Relaxed surfaces of FeMnAl4 (P4/mmm)

Miller indices refer to the conventional cell with roughly a = 3.0 Å, c = 8.4 Å. A slab's termination, or an adsorbate's site, needn't be the most stable one. Unless it was free, the lattice is the bulk crystal's, which may come from another functional.

A (001) slab (16 Al, 4 Fe and 4 Mn atoms, net moment 1.1 μB), relaxed in r2SCAN with the first 12 atoms held:
24
Lattice="4.2857 0 0 0 4.2857 0 0 0 30.0727" pbc="T T F"
Al 2.143 2.143 11.34
Al 0 0 11.355
Mn 2.143 0 12.783
Mn 0 2.143 12.783
Al 0 0 14.21
Al 2.143 2.143 14.226
Al 2.143 0 15.847
Al 0 2.143 15.847
Fe 0 0 17.143
Fe 2.143 2.143 17.129
Al 2.143 0 18.425
Al 0 2.143 18.425
Al 2.143 0 7.095
Al 0 2.143 7.095
Fe 0 0 8.338
Fe 2.143 2.143 8.371
Al 2.143 0 9.696
Al 0 2.143 9.696
Al 0 0 20.063
Al 2.143 2.143 20.085
Mn 2.143 0 21.533
Mn 0 2.143 21.533
Al 0 0 23.026
Al 2.143 2.143 23.046

A (110) slab (48 Al, 12 Fe and 12 Mn atoms), relaxed in r2SCAN:
72
Lattice="4.2857 0 0 0 17.4136 0 0 0 24.9943" pbc="T T F"
Al 2.143 2.838 7.019
Al 2.143 5.869 7.019
Al 2.143 11.524 7.037
Al 2.143 14.596 7.037
Al 0 1.326 7.117
Al 0 7.38 7.117
Al 0 9.995 7.119
Mn 0 13.06 7.143
Al 0 16.125 7.119
Fe 2.143 0.005 7.171
Mn 0 4.353 7.179
Fe 2.143 8.702 7.171
Mn 2.143 4.353 9.195
Mn 2.143 13.06 9.187
Fe 0 0.017 9.307
Al 2.143 1.302 9.296
Al 0 2.918 9.327
Al 0 5.789 9.327
Al 2.143 7.405 9.296
Fe 0 8.689 9.307
Al 2.143 9.985 9.296
Al 0 11.631 9.305
Al 0 14.49 9.305
Al 2.143 16.135 9.296
Al 0 1.292 11.446
Al 2.143 2.938 11.4
Al 2.143 5.769 11.4
Al 0 7.415 11.446
Fe 2.143 8.71 11.435
Al 0 9.993 11.438
Al 2.143 11.624 11.385
Al 2.143 14.497 11.385
Al 0 16.127 11.438
Fe 2.143 17.41 11.435
Mn 0 4.353 11.486
Mn 0 13.06 11.46
Mn 2.143 4.353 13.535
Al 2.143 9.999 13.548
Mn 2.143 13.06 13.508
Al 2.143 16.121 13.548
Fe 0 0.003 13.559
Al 2.143 1.286 13.557
Al 0 2.917 13.609
Al 0 5.79 13.609
Al 2.143 7.421 13.557
Fe 0 8.704 13.559
Al 0 11.645 13.595
Al 0 14.475 13.595
Al 0 1.278 15.698
Al 2.143 2.924 15.689
Al 2.143 5.783 15.689
Al 0 7.429 15.698
Fe 2.143 8.725 15.688
Al 0 10.009 15.698
Al 2.143 11.625 15.667
Al 2.143 14.496 15.667
Al 0 16.111 15.698
Fe 2.143 17.396 15.688
Mn 0 4.353 15.807
Mn 0 13.06 15.8
Fe 0 8.711 17.822
Mn 2.143 13.06 17.816
Fe 0 17.409 17.822
Al 2.143 1.288 17.876
Mn 2.143 4.353 17.851
Al 2.143 7.419 17.876
Al 2.143 10.033 17.877
Al 2.143 16.087 17.877
Al 0 2.817 17.956
Al 0 5.889 17.956
Al 0 11.545 17.975
Al 0 14.576 17.975
